Relaxed surfaces of Co21Ge2B6 (Fm-3m)

Miller indices refer to the conventional cell with roughly a = 10.4 Å. A slab's termination, or an adsorbate's site, needn't be the most stable one. Unless it was free, the lattice is the bulk crystal's, which may come from another functional.

A (111) slab (12 B, 42 Co and 4 Ge atoms, net moment 58.5 μB), relaxed in r2SCAN with the first 29 atoms held:
58
Lattice="7.3425 0 0 -3.6712 6.3588 0 0 0 25.1673" pbc="T T F"
Ge 3.671 2.12 5.414
Co 2.453 0.009 5.8
Co 4.89 0.009 5.8
Co 1.234 2.12 5.8
Co 6.108 2.12 5.8
Co 2.453 4.23 5.8
Co 4.89 4.23 5.8
Co 0 4.239 5.873
Co 0 0 6.536
B 0 1.909 7.411
B -2.018 5.404 7.411
B 2.018 5.404 7.411
Co -1.242 3.522 7.828
Co 1.242 3.522 7.828
Co 0 5.673 7.828
Co 1.839 1.062 8
Co 5.504 1.062 8
Co 3.671 4.235 8
Co 0 2.031 9.476
Co -1.912 5.343 9.476
Co 1.912 5.343 9.476
Co 3.671 0.68 9.719
Co 2.425 2.839 9.719
Co 4.918 2.839 9.719
B 1.624 0.938 10.084
B 5.718 0.938 10.084
B 3.671 4.483 10.084
Ge 0 4.239 10.256
Co 0 0 10.912
Co -1.179 2.121 11.768
Co 1.179 2.121 11.768
Co 3.671 2.12 11.791
Co -2.424 4.278 11.768
Co 2.424 4.278 11.768
Co -1.245 6.319 11.768
Co 1.245 6.319 11.768
Co 0 4.239 12.614
Ge 0 0 13.219
B -1.636 3.295 13.448
B 1.636 3.295 13.448
B 0 6.128 13.448
Co 2.404 1.388 13.834
Co 4.938 1.388 13.834
Co 3.671 3.583 13.834
Co 0 2.187 14.047
Co -1.777 5.265 14.047
Co 1.777 5.265 14.047
Co -1.689 3.264 15.501
Co 1.689 3.264 15.501
Co 0 6.19 15.501
Co 1.261 0.728 15.786
Co 6.082 0.728 15.786
Co 3.671 4.903 15.786
Ge 3.671 2.12 15.951
B 0 2.297 16.071
B -1.682 5.21 16.071
B 1.682 5.21 16.071
Co 0 4.239 16.803

A (111) slab (12 B, 42 Co and 4 Ge atoms, net moment 58.4 μB), relaxed in r2SCAN with the first 29 atoms held:
58
Lattice="7.3425 0 0 -3.6712 6.3588 0 0 0 25.1673" pbc="T T F"
Co 0 4.239 5.881
B 0 2.297 6.612
B -1.682 5.21 6.612
B 1.682 5.21 6.612
Ge 3.671 2.12 6.733
Co 1.261 0.728 6.901
Co 6.082 0.728 6.901
Co 3.671 4.903 6.901
Co -1.691 3.263 7.181
Co 1.691 3.263 7.181
Co 0 6.191 7.181
Co 0 2.195 8.633
Co -1.77 5.261 8.633
Co 1.77 5.261 8.633
Co 2.408 1.39 8.855
Co 4.935 1.39 8.855
Co 3.671 3.579 8.855
B -1.624 3.301 9.241
B 1.624 3.301 9.241
B 0 6.115 9.241
Ge 0 0 9.413
Co 0 4.239 10.069
Co -1.178 2.12 10.912
Co 1.178 2.12 10.912
Co 3.671 2.12 10.912
Co -2.425 4.279 10.912
Co 2.425 4.279 10.912
Co -1.247 6.319 10.912
Co 1.247 6.319 10.912
Co 0 0 11.76
Ge 0 4.239 12.422
B 1.63 0.941 12.579
B 5.713 0.941 12.579
B 3.671 4.477 12.579
Co 3.671 0.687 12.949
Co 2.43 2.836 12.949
Co 4.912 2.836 12.949
Co 0 1.998 13.235
Co -1.941 5.36 13.235
Co 1.941 5.36 13.235
Co 1.851 1.068 14.686
Co 5.492 1.068 14.686
Co 3.671 4.222 14.686
Co -1.244 3.521 14.848
Co 1.244 3.521 14.848
Co 0 5.676 14.848
B 0 1.911 15.278
B -2.016 5.403 15.278
B 2.016 5.403 15.278
Co 0 0 16.143
Co 0 4.239 16.799
Co 2.454 0.01 16.883
Co 4.889 0.01 16.883
Co 1.235 2.12 16.883
Co 6.107 2.12 16.883
Co 2.453 4.229 16.883
Co 4.89 4.229 16.883
Ge 3.671 2.12 17.273

A (111) slab with H2O added as an adsorbate (12 B, 42 Co, 4 Ge, 2 H and 1 O atoms, net moment 57.8 μB), relaxed in r2SCAN with the first 29 atoms held:
61
Lattice="7.3425 0 0 -3.6712 6.3588 0 0 0 25.1673" pbc="T T F"
Ge 3.671 2.12 5.414
Co 2.453 0.009 5.8
Co 4.89 0.009 5.8
Co 1.234 2.12 5.8
Co 6.108 2.12 5.8
Co 2.453 4.23 5.8
Co 4.89 4.23 5.8
Co 0 4.239 5.873
Co 0 0 6.536
B 0 1.909 7.411
B -2.018 5.404 7.411
B 2.018 5.404 7.411
Co -1.242 3.522 7.828
Co 1.242 3.522 7.828
Co 0 5.673 7.828
Co 1.839 1.062 8
Co 5.504 1.062 8
Co 3.671 4.235 8
Co 0 2.031 9.476
Co -1.912 5.343 9.476
Co 1.912 5.343 9.476
Co 3.671 0.68 9.719
Co 2.425 2.839 9.719
Co 4.918 2.839 9.719
B 1.624 0.938 10.084
B 5.718 0.938 10.084
B 3.671 4.483 10.084
Ge 0 4.239 10.256
Co 0 0 10.912
Co -1.179 2.12 11.764
Co 1.18 2.122 11.763
Co 3.676 2.122 11.786
Co -2.424 4.278 11.764
Co 2.426 4.278 11.769
Co -1.243 6.32 11.763
Co 1.247 6.321 11.769
Co 0 4.239 12.618
Ge 3.665 6.355 13.213
B -1.632 3.297 13.44
B 1.634 3.295 13.441
B 0 6.126 13.441
Co 2.405 1.389 13.826
Co 4.941 1.387 13.835
Co 3.672 3.585 13.835
Co -0.003 2.18 14.042
Co -1.785 5.266 14.043
Co 1.778 5.265 14.051
Co -1.644 3.289 15.514
Co 1.678 3.259 15.495
Co -0.009 6.183 15.494
Co 1.265 0.729 15.783
Co 6.081 0.716 15.789
Co 3.662 4.908 15.79
Ge 3.682 2.125 15.927
B 0.023 2.282 16.062
B -1.681 5.236 16.062
B 1.646 5.19 16.077
Co 0.014 4.245 16.903
H -0.753 2.851 18.824
O -0.685 3.815 18.849
H -1.599 4.126 18.795

A (111) slab with NH3 added as an adsorbate (12 B, 42 Co, 4 Ge, 3 H and 1 N atoms, net moment 57.6 μB), relaxed in r2SCAN with the first 29 atoms held:
62
Lattice="7.3425 0 0 -3.6712 6.3588 0 0 0 25.1673" pbc="T T F"
Ge 3.671 2.12 5.414
Co 2.453 0.009 5.8
Co 4.89 0.009 5.8
Co 1.234 2.12 5.8
Co 6.108 2.12 5.8
Co 2.453 4.23 5.8
Co 4.89 4.23 5.8
Co 0 4.239 5.873
Co 0 0 6.536
B 0 1.909 7.411
B -2.018 5.404 7.411
B 2.018 5.404 7.411
Co -1.242 3.522 7.828
Co 1.242 3.522 7.828
Co 0 5.673 7.828
Co 1.839 1.062 8
Co 5.504 1.062 8
Co 3.671 4.235 8
Co 0 2.031 9.476
Co -1.912 5.343 9.476
Co 1.912 5.343 9.476
Co 3.671 0.68 9.719
Co 2.425 2.839 9.719
Co 4.918 2.839 9.719
B 1.624 0.938 10.084
B 5.718 0.938 10.084
B 3.671 4.483 10.084
Ge 0 4.239 10.256
Co 0 0 10.912
Co -1.18 2.119 11.763
Co 1.18 2.121 11.762
Co 3.675 2.122 11.785
Co -2.426 4.278 11.764
Co 2.425 4.278 11.768
Co -1.244 6.32 11.763
Co 1.246 6.32 11.768
Co -0.002 4.238 12.618
Ge 3.663 6.354 13.213
B -1.635 3.296 13.436
B 1.631 3.295 13.44
B -0.002 6.124 13.44
Co 2.402 1.387 13.825
Co 4.939 1.386 13.834
Co 3.669 3.584 13.834
Co -0.006 2.179 14.042
Co -1.788 5.264 14.043
Co 1.776 5.265 14.053
Co -1.651 3.285 15.513
Co 1.673 3.257 15.494
Co -0.014 6.181 15.492
Co 1.257 0.725 15.78
Co 6.077 0.713 15.792
Co 3.657 4.906 15.792
Ge 3.675 2.122 15.923
B 0.019 2.281 16.063
B -1.683 5.234 16.064
B 1.635 5.184 16.079
Co -0.002 4.237 16.897
H -1.345 3.404 18.848
N -0.485 3.943 18.877
H 0.208 3.407 19.386
H -0.668 4.803 19.38
